Relaxed structures: Fm-3m Cu(100) on Pm-3m TmMg(100)

9 cells of Cu(100) on 4 of TmMg(100), with [01-1] along [010]; the film is strained by −1.3% and −1.3% in the plane and +1.7% along its normal. The learned potential PET-MAD placed the film on the substrate, for up to three pairs of terminations. DFT then relaxed up to 6 Å on each side of the interface, with the rest of the substrate held and the rest of the film rigid, and the same atoms of each slab alone.

The interface (Cu63Mg16Tm16), relaxed in r2SCAN+rVV10:
95
Lattice="7.4722 0 0 0 7.4722 0 0 0 40.32" pbc="T T F"
Mg 1.868 1.868 6.885
Mg 5.604 1.868 6.885
Mg 1.868 5.605 6.885
Mg 5.604 5.605 6.885
Tm 3.734 0 8.881
Tm 7.47 0 8.881
Tm 3.734 3.737 8.881
Tm 7.47 3.737 8.881
Mg 1.87 1.868 10.829
Mg 5.606 1.868 10.829
Mg 1.87 5.604 10.829
Mg 5.606 5.604 10.829
Tm 0 0 12.74
Tm 3.736 0 12.74
Tm 0 3.736 12.74
Tm 3.736 3.736 12.74
Mg 1.868 1.868 14.608
Mg 5.604 1.868 14.608
Mg 1.868 5.604 14.608
Mg 5.604 5.604 14.608
Tm 0.003 3.734 16.499
Tm 3.738 3.734 16.49
Tm 0.003 7.471 16.489
Tm 3.739 7.47 16.468
Mg 1.896 1.842 18.404
Mg 5.588 1.841 18.399
Mg 1.896 5.623 18.401
Mg 5.587 5.623 18.395
Tm 7.471 3.738 20.274
Tm 3.76 3.737 20.356
Tm 3.757 7.457 20.415
Tm 7.47 7.457 20.357
Cu 6.085 5.103 22.319
Cu 1.257 2.459 22.403
Cu 6.085 2.457 22.353
Cu 1.258 5.105 22.369
Cu 6.093 0.048 22.697
Cu 1.228 0.05 22.732
Cu 3.665 2.485 22.725
Cu 3.666 5.093 22.701
Cu 3.656 0.056 22.955
Cu 7.403 3.784 24.175
Cu 7.396 1.336 24.384
Cu 2.381 3.79 24.386
Cu 4.963 3.789 24.37
Cu 7.396 6.225 24.373
Cu 2.383 1.332 24.53
Cu 4.948 1.331 24.516
Cu 2.384 6.239 24.52
Cu 4.947 6.239 24.508
Cu 1.149 0.047 26.248
Cu 6.177 0.046 26.246
Cu 1.147 2.567 26.231
Cu 3.669 2.564 26.247
Cu 6.182 2.568 26.229
Cu 1.147 5.005 26.229
Cu 3.669 5.009 26.246
Cu 6.182 5.004 26.227
Cu 3.667 0.048 26.265
Cu 2.42 1.294 28.068
Cu 4.911 1.294 28.068
Cu 7.402 1.294 28.068
Cu 2.42 3.785 28.068
Cu 4.911 3.785 28.068
Cu 7.402 3.785 28.068
Cu 2.42 6.276 28.068
Cu 4.911 6.276 28.068
Cu 7.402 6.276 28.068
Cu 1.175 0.05 29.855
Cu 3.666 0.05 29.855
Cu 6.157 0.05 29.855
Cu 1.175 2.541 29.855
Cu 3.666 2.541 29.855
Cu 6.157 2.541 29.855
Cu 1.175 5.031 29.855
Cu 3.666 5.031 29.855
Cu 6.157 5.031 29.855
Cu 2.42 1.293 31.66
Cu 4.91 1.293 31.66
Cu 7.401 1.293 31.66
Cu 2.42 3.784 31.66
Cu 4.91 3.784 31.66
Cu 7.401 3.784 31.66
Cu 2.42 6.275 31.66
Cu 4.91 6.275 31.66
Cu 7.401 6.275 31.66
Cu 1.175 0.048 33.41
Cu 3.666 0.048 33.41
Cu 6.157 0.048 33.41
Cu 1.175 2.539 33.41
Cu 3.666 2.539 33.41
Cu 6.157 2.539 33.41
Cu 1.175 5.029 33.41
Cu 3.666 5.029 33.41
Cu 6.157 5.029 33.41

The strained slab of Fm-3m Cu(100) alone (Cu63), relaxed in r2SCAN+rVV10:
63
Lattice="7.4722 0 0 0 7.4722 0 0 0 24" pbc="T T F"
Cu 1.179 0.048 6.603
Cu 3.67 0.049 6.603
Cu 6.16 0.044 6.603
Cu 1.175 2.539 6.603
Cu 3.666 2.54 6.603
Cu 6.157 2.535 6.603
Cu 1.177 5.03 6.603
Cu 3.667 5.031 6.603
Cu 6.158 5.025 6.603
Cu 2.422 1.294 8.364
Cu 4.913 1.292 8.364
Cu 7.404 1.292 8.364
Cu 2.422 3.785 8.364
Cu 4.912 3.783 8.364
Cu 7.403 3.782 8.364
Cu 2.423 6.275 8.364
Cu 4.914 6.274 8.364
Cu 7.405 6.273 8.364
Cu 1.177 0.047 10.176
Cu 3.668 0.048 10.176
Cu 6.159 0.047 10.176
Cu 1.177 2.538 10.176
Cu 3.667 2.538 10.176
Cu 6.158 2.538 10.176
Cu 1.177 5.029 10.176
Cu 3.668 5.029 10.176
Cu 6.159 5.028 10.176
Cu 2.422 1.293 12.001
Cu 4.913 1.293 12.001
Cu 7.404 1.293 12.001
Cu 2.422 3.783 12.001
Cu 4.913 3.783 12.001
Cu 7.404 3.783 12.001
Cu 2.422 6.274 12.001
Cu 4.913 6.274 12.001
Cu 7.404 6.274 12.001
Cu 1.178 0.048 13.788
Cu 3.668 0.048 13.788
Cu 6.159 0.048 13.788
Cu 1.178 2.539 13.788
Cu 3.668 2.539 13.788
Cu 6.159 2.539 13.788
Cu 1.178 5.03 13.788
Cu 3.668 5.03 13.788
Cu 6.159 5.03 13.788
Cu 2.422 1.291 15.593
Cu 4.913 1.291 15.593
Cu 7.403 1.291 15.593
Cu 2.422 3.782 15.593
Cu 4.913 3.782 15.593
Cu 7.403 3.782 15.593
Cu 2.422 6.273 15.593
Cu 4.913 6.273 15.593
Cu 7.403 6.273 15.593
Cu 1.177 0.046 17.343
Cu 3.668 0.046 17.343
Cu 6.159 0.046 17.343
Cu 1.177 2.537 17.343
Cu 3.668 2.537 17.343
Cu 6.159 2.537 17.343
Cu 1.177 5.027 17.343
Cu 3.668 5.027 17.343
Cu 6.159 5.027 17.343

The interface (Cu63Mg16Tm16), relaxed in r2SCAN+rVV10:
95
Lattice="7.4722 0 0 0 7.4722 0 0 0 40.32" pbc="T T F"
Tm 3.733 0.002 7.262
Tm 7.469 0.002 7.262
Tm 3.733 3.739 7.262
Tm 7.469 3.739 7.262
Mg 1.867 1.872 9.142
Mg 5.603 1.872 9.142
Mg 1.867 5.608 9.142
Mg 5.603 5.608 9.142
Tm 3.73 0.002 11.076
Tm 7.466 0.002 11.076
Tm 3.73 3.738 11.076
Tm 7.466 3.738 11.076
Mg 1.868 1.868 13.018
Mg 5.604 1.868 13.018
Mg 1.868 5.604 13.018
Mg 5.604 5.604 13.018
Tm 0 0 14.886
Tm 3.736 0 14.886
Tm 0 3.736 14.886
Tm 3.736 3.736 14.886
Mg 1.693 2.035 16.84
Mg 5.777 2.035 16.839
Mg 1.694 5.429 16.843
Mg 5.776 5.428 16.842
Tm 3.735 7.467 18.134
Tm 3.734 3.724 18.655
Tm 7.469 7.465 18.663
Tm 7.469 3.725 19.553
Mg 2.246 1.476 20.364
Mg 5.219 1.476 20.365
Mg 2.246 5.971 20.361
Mg 5.22 5.971 20.361
Cu 3.73 7.453 22.163
Cu 3.729 2.512 22.3
Cu 1.19 4.909 22.35
Cu 3.731 4.917 22.292
Cu 1.196 7.451 22.293
Cu 6.262 7.452 22.296
Cu 1.187 2.517 22.357
Cu 6.268 2.518 22.36
Cu 6.27 4.91 22.352
Cu 2.494 1.21 24.072
Cu 4.962 1.211 24.073
Cu 7.465 1.221 24.132
Cu 2.484 3.715 24.129
Cu 4.973 3.715 24.131
Cu 2.496 6.216 24.069
Cu 4.963 6.216 24.07
Cu 7.466 6.204 24.128
Cu 7.465 3.715 24.204
Cu 1.251 2.455 25.932
Cu 3.728 2.461 25.916
Cu 6.206 2.455 25.932
Cu 1.251 4.972 25.931
Cu 3.729 4.966 25.916
Cu 6.207 4.972 25.932
Cu 1.246 7.449 25.916
Cu 3.729 7.449 25.918
Cu 6.212 7.449 25.916
Cu 2.483 1.222 27.736
Cu 4.974 1.222 27.736
Cu 7.465 1.222 27.736
Cu 2.483 3.713 27.736
Cu 4.974 3.713 27.736
Cu 7.465 3.713 27.736
Cu 2.483 6.204 27.736
Cu 4.974 6.204 27.736
Cu 7.465 6.204 27.736
Cu 1.239 2.469 29.523
Cu 3.729 2.469 29.523
Cu 6.22 2.469 29.523
Cu 1.239 4.959 29.523
Cu 3.729 4.959 29.523
Cu 6.22 4.959 29.523
Cu 1.239 7.45 29.523
Cu 3.729 7.45 29.523
Cu 6.22 7.45 29.523
Cu 2.483 1.221 31.328
Cu 4.973 1.221 31.328
Cu 7.464 1.221 31.328
Cu 2.483 3.712 31.328
Cu 4.973 3.712 31.328
Cu 7.464 3.712 31.328
Cu 2.483 6.203 31.328
Cu 4.973 6.203 31.328
Cu 7.464 6.203 31.328
Cu 1.238 2.466 33.078
Cu 3.729 2.466 33.078
Cu 6.22 2.466 33.078
Cu 1.238 4.957 33.078
Cu 3.729 4.957 33.078
Cu 6.22 4.957 33.078
Cu 1.238 7.448 33.078
Cu 3.729 7.448 33.078
Cu 6.22 7.448 33.078
